Relaxed structures from a DFT study of Cu substituting for Al at the Σ3 (112)[1-10] symmetric tilt grain boundary in CsCl-type NiAl

They can include metastable forms and reference structures, such as a clean host or a free molecule. Learned potentials proposed many of the starting structures, and made any amorphous part.

A slab (Al87CuNi88), relaxed in r2SCAN with the first 24 atoms held:
176
Lattice="8.0999 4.9602 0 -8.0999 4.9602 0 0 0 37.57" pbc="T T F"
Al -3.037 2.486 18.064
Al 1.013 2.486 18.064
Ni -7.087 4.933 18.107
Ni -3.037 4.933 18.107
Ni 1.013 4.933 18.107
Ni 5.063 4.933 18.107
Al -3.037 7.446 18.064
Al 1.013 7.446 18.064
Al -1.012 0.849 19.371
Ni -5.062 3.335 19.375
Ni -1.012 3.335 19.375
Ni 3.038 3.335 19.375
Al -5.062 5.809 19.371
Al -1.012 5.809 19.371
Al 3.038 5.809 19.371
Ni -1.012 8.295 19.375
Ni -7.087 4.955 20.629
Ni -3.037 4.955 20.629
Ni 1.013 4.955 20.629
Ni 5.063 4.955 20.629
Al -3.037 2.508 20.678
Al 1.013 2.507 20.678
Al -3.037 7.468 20.678
Al 1.013 7.468 20.678
Al -3.039 4.103 6.503
Al 1.011 4.103 6.503
Al 5.061 4.103 6.503
Al 1.011 9.063 6.503
Ni 1.011 1.574 6.651
Ni -3.039 6.534 6.651
Ni 1.011 6.534 6.651
Ni 5.061 6.534 6.651
Al -1.013 2.48 7.501
Al 3.037 2.48 7.501
Al -1.013 7.44 7.501
Al 3.037 7.44 7.501
Ni -5.064 4.982 7.604
Ni -1.014 4.981 7.604
Ni 3.036 4.982 7.604
Ni 7.086 4.981 7.604
Al 1.012 0.807 8.84
Ni -3.038 3.287 8.805
Ni 1.012 3.287 8.805
Ni 5.062 3.287 8.805
Al -3.038 5.767 8.84
Al 1.012 5.767 8.839
Al 5.062 5.767 8.839
Ni 1.012 8.247 8.805
Ni -1.012 1.683 9.946
Al -5.063 4.146 9.935
Al -1.013 4.146 9.935
Al 3.037 4.146 9.935
Ni -5.062 6.643 9.946
Ni -1.012 6.643 9.946
Ni 3.038 6.643 9.946
Al -1.012 9.106 9.935
Al -3.037 2.472 11.135
Al 1.013 2.472 11.135
Ni -7.087 4.943 11.144
Ni -3.037 4.943 11.144
Ni 1.013 4.943 11.144
Ni 5.063 4.943 11.144
Al -3.037 7.432 11.135
Al 1.013 7.432 11.135
Al -1.012 0.829 12.292
Ni -5.062 3.303 12.279
Ni -1.012 3.303 12.279
Ni 3.038 3.303 12.279
Al -5.062 5.789 12.292
Al -1.012 5.79 12.292
Al 3.038 5.79 12.292
Ni -1.012 8.263 12.279
Ni 1.013 1.665 13.48
Al -3.037 4.14 13.465
Al 1.013 4.14 13.465
Al 5.063 4.14 13.465
Ni -3.037 6.625 13.48
Ni 1.013 6.625 13.48
Ni 5.063 6.626 13.48
Al 1.013 9.1 13.465
Al -1.012 2.484 14.644
Al 3.038 2.484 14.644
Ni -5.062 4.968 14.628
Ni -1.012 4.968 14.628
Ni 3.038 4.968 14.628
Ni 7.088 4.968 14.628
Al -1.012 7.444 14.644
Al 3.038 7.444 14.644
Al 1.013 0.831 15.806
Ni -3.037 3.327 15.788
Ni 1.014 3.327 15.789
Ni 5.063 3.327 15.789
Al -3.037 5.791 15.806
Al 1.013 5.791 15.806
Al 5.063 5.791 15.806
Ni 1.014 8.287 15.789
Ni -1.012 1.651 17.018
Al -5.062 4.141 16.985
Al -1.012 4.141 16.985
Al 3.038 4.141 16.985
Ni -5.062 6.611 17.018
Ni -1.012 6.611 17.018
Ni 3.038 6.611 17.018
Al -1.012 9.101 16.985
Ni -1.012 1.67 21.719
Ni -5.062 6.629 21.724
Ni -1.012 6.63 21.723
Ni 3.039 6.629 21.724
Al -5.062 4.16 21.757
Al -1.012 4.16 21.755
Al 3.038 4.16 21.757
Al -1.012 9.12 21.757
Al 1.012 0.85 22.933
Al -3.037 5.811 22.933
Al 1.013 5.811 22.933
Al 5.064 5.81 22.933
Ni -3.036 3.348 22.955
Ni 1.013 3.348 22.955
Ni 5.065 3.347 22.958
Ni 1.012 8.307 22.959
Al -1.012 2.499 24.085
Al 3.037 2.503 24.09
Ni -5.064 4.99 24.106
Ni -1.012 4.986 24.105
Ni 3.04 4.99 24.107
Ni 7.088 4.986 24.107
Al -1.012 7.462 24.094
Al 3.039 7.464 24.09
Ni 1.011 1.687 25.27
Al -3.037 4.169 25.287
Al 1.013 4.169 25.287
Al 5.065 4.167 25.291
Ni -3.04 6.65 25.268
Ni 1.016 6.65 25.269
Ni 5.065 6.648 25.269
Al 1.012 9.127 25.291
Al -1.012 0.841 26.433
Ni -5.056 3.318 26.429
Ni -1.012 3.304 26.421
Ni 3.033 3.318 26.429
Al -5.066 5.81 26.434
Al -1.012 5.802 26.424
Al 3.041 5.811 26.434
Ni -1.012 8.266 26.451
Al -3.039 2.519 27.633
Al 1.014 2.52 27.633
Ni -7.092 5.018 27.637
Ni -3.04 5.022 27.631
Ni 1.016 5.022 27.631
Ni 5.068 5.017 27.637
Al -3.045 7.482 27.631
Al 1.02 7.482 27.631
Ni -1.013 1.666 28.747
Al -5.06 4.149 28.733
Al -1.013 4.134 28.713
Al 3.034 4.149 28.733
Ni -1.013 6.595 28.718
Ni -5.062 6.625 28.764
Ni 3.036 6.625 28.764
Al -1.013 9.086 28.755
Ni 5.031 3.387 29.948
Ni 1.042 8.347 29.949
Ni -3.037 3.365 29.964
Ni 1.011 3.365 29.964
Al 1.022 0.866 30.076
Al 5.052 5.825 30.077
Al -3.004 5.855 30.081
Al 0.978 5.855 30.081
Ni -1.013 4.841 30.895
Ni -5.037 4.937 30.916
Ni 3.011 4.937 30.916
Ni 7.088 4.933 30.915
Cu -1.014 7.41 30.945
Al -1.013 2.458 31.057
Al 3.044 2.504 31.064
Al 3.03 7.465 31.065

A slab (Al87CuNi88), relaxed in r2SCAN with the first 24 atoms held:
176
Lattice="8.0999 4.9602 0 -8.0999 4.9602 0 0 0 37.57" pbc="T T F"
Al -3.037 2.486 18.064
Al 1.013 2.486 18.064
Ni -7.087 4.933 18.107
Ni -3.037 4.933 18.107
Ni 1.013 4.933 18.107
Ni 5.063 4.933 18.107
Al -3.037 7.446 18.064
Al 1.013 7.446 18.064
Al -1.012 0.849 19.371
Ni -5.062 3.335 19.375
Ni -1.012 3.335 19.375
Ni 3.038 3.335 19.375
Al -5.062 5.809 19.371
Al -1.012 5.809 19.371
Al 3.038 5.809 19.371
Ni -1.012 8.295 19.375
Ni -7.087 4.955 20.629
Ni -3.037 4.955 20.629
Ni 1.013 4.955 20.629
Ni 5.063 4.955 20.629
Al -3.037 2.508 20.678
Al 1.013 2.507 20.678
Al -3.037 7.468 20.678
Al 1.013 7.468 20.678
Al 1.009 4.102 6.5
Al 5.063 4.102 6.501
Al -3.131 4.069 6.558
Al 1.104 9.028 6.559
Ni 1.013 1.569 6.658
Ni -3.039 6.53 6.658
Ni 1.044 6.511 6.667
Ni 5.029 6.511 6.668
Al -1.028 2.46 7.487
Al 3.037 2.518 7.498
Al -0.998 7.42 7.488
Cu 3.036 7.528 7.534
Ni -1.028 4.962 7.597
Ni 3.036 5.007 7.593
Ni 7.1 4.962 7.597
Ni -5.063 5.066 7.62
Al 1.001 0.81 8.848
Ni -3.005 3.278 8.835
Ni 0.996 3.288 8.806
Ni 5.077 3.287 8.806
Al -3.027 5.771 8.848
Al 1.017 5.774 8.839
Al 5.057 5.774 8.838
Ni 0.978 8.238 8.836
Al -5.063 4.133 9.905
Al -1.01 4.147 9.94
Al 3.037 4.146 9.924
Ni -5.063 6.643 9.934
Al -1.015 9.108 9.94
Ni -1.015 1.683 9.952
Ni -1.011 6.644 9.953
Ni 3.037 6.637 9.955
Al -3.037 2.473 11.146
Al 1.014 2.475 11.136
Ni -7.085 4.942 11.141
Ni -3.039 4.942 11.141
Ni 1.014 4.947 11.14
Ni 5.062 4.948 11.14
Al -3.039 7.435 11.136
Al 1.012 7.433 11.147
Al -1.011 0.829 12.294
Ni -5.062 3.311 12.273
Ni -1.008 3.304 12.288
Ni 3.038 3.306 12.274
Al -5.062 5.792 12.284
Al -1.013 5.789 12.294
Al 3.038 5.794 12.287
Ni -1.016 8.264 12.288
Ni 1.014 1.665 13.479
Al -3.037 4.14 13.465
Al 1.016 4.14 13.464
Al 5.061 4.14 13.464
Ni -3.039 6.624 13.479
Ni 1.013 6.623 13.484
Ni 5.063 6.623 13.484
Al 1.013 9.1 13.465
Al -1.011 2.483 14.646
Al 3.038 2.486 14.642
Ni -5.062 4.97 14.624
Ni -1.011 4.967 14.629
Ni 3.038 4.972 14.627
Ni 7.088 4.967 14.63
Al -1.013 7.443 14.646
Al 3.038 7.447 14.642
Al 1.014 0.831 15.806
Ni -3.036 3.327 15.788
Ni 1.015 3.328 15.789
Ni 5.063 3.328 15.789
Al -3.038 5.791 15.806
Al 1.013 5.791 15.807
Al 5.063 5.79 15.807
Ni 1.014 8.287 15.788
Ni -1.012 1.65 17.018
Al -5.062 4.142 16.984
Al -1.012 4.14 16.985
Al 3.038 4.142 16.985
Ni -5.062 6.612 17.017
Ni -1.013 6.61 17.018
Ni 3.038 6.612 17.016
Al -1.012 9.101 16.985
Ni -1.012 1.669 21.723
Ni -5.062 6.629 21.723
Ni -1.012 6.629 21.723
Ni 3.038 6.629 21.723
Al -5.062 4.16 21.757
Al -1.012 4.16 21.757
Al 3.038 4.16 21.757
Al -1.012 9.12 21.757
Al 1.013 0.85 22.933
Al -3.037 5.81 22.933
Al 1.013 5.81 22.933
Al 5.063 5.81 22.933
Ni -3.037 3.347 22.957
Ni 1.013 3.347 22.957
Ni 5.063 3.347 22.957
Ni 1.013 8.307 22.957
Al -1.012 2.504 24.09
Al 3.038 2.504 24.09
Ni -5.062 4.99 24.106
Ni -1.012 4.99 24.106
Ni 3.038 4.99 24.106
Ni 7.088 4.99 24.106
Al -1.012 7.464 24.09
Al 3.038 7.464 24.09
Ni 1.013 1.689 25.272
Al -3.037 4.169 25.287
Al 1.013 4.169 25.287
Al 5.063 4.169 25.287
Ni -3.037 6.649 25.272
Ni 1.013 6.649 25.272
Ni 5.063 6.649 25.272
Al 1.013 9.129 25.287
Al -1.012 0.849 26.434
Ni -5.062 3.314 26.431
Ni -1.012 3.314 26.431
Ni 3.038 3.314 26.431
Al -5.062 5.809 26.434
Al -1.012 5.809 26.434
Al 3.038 5.809 26.434
Ni -1.012 8.274 26.431
Al -3.037 2.522 27.634
Al 1.013 2.522 27.634
Ni -7.087 5.019 27.626
Ni -3.037 5.019 27.626
Ni 1.013 5.019 27.626
Ni 5.063 5.019 27.626
Al -3.037 7.482 27.634
Al 1.013 7.482 27.633
Al -5.062 4.145 28.73
Al -1.013 4.145 28.73
Al 3.038 4.145 28.73
Al -1.012 9.105 28.73
Ni -1.012 1.666 28.763
Ni -5.062 6.626 28.763
Ni -1.012 6.626 28.763
Ni 3.038 6.626 28.763
Ni -3.038 3.359 29.966
Ni 1.012 3.359 29.966
Ni 5.062 3.359 29.966
Ni 1.012 8.319 29.966
Al 1.012 0.858 30.068
Al -3.038 5.818 30.068
Al 1.012 5.818 30.068
Al 5.062 5.818 30.068
Ni -5.063 4.915 30.917
Ni -1.013 4.915 30.917
Ni 3.037 4.915 30.917
Ni 7.087 4.915 30.917
Al -1.013 2.483 31.067
Al 3.037 2.483 31.067
Al -1.013 7.443 31.067
Al 3.037 7.443 31.067
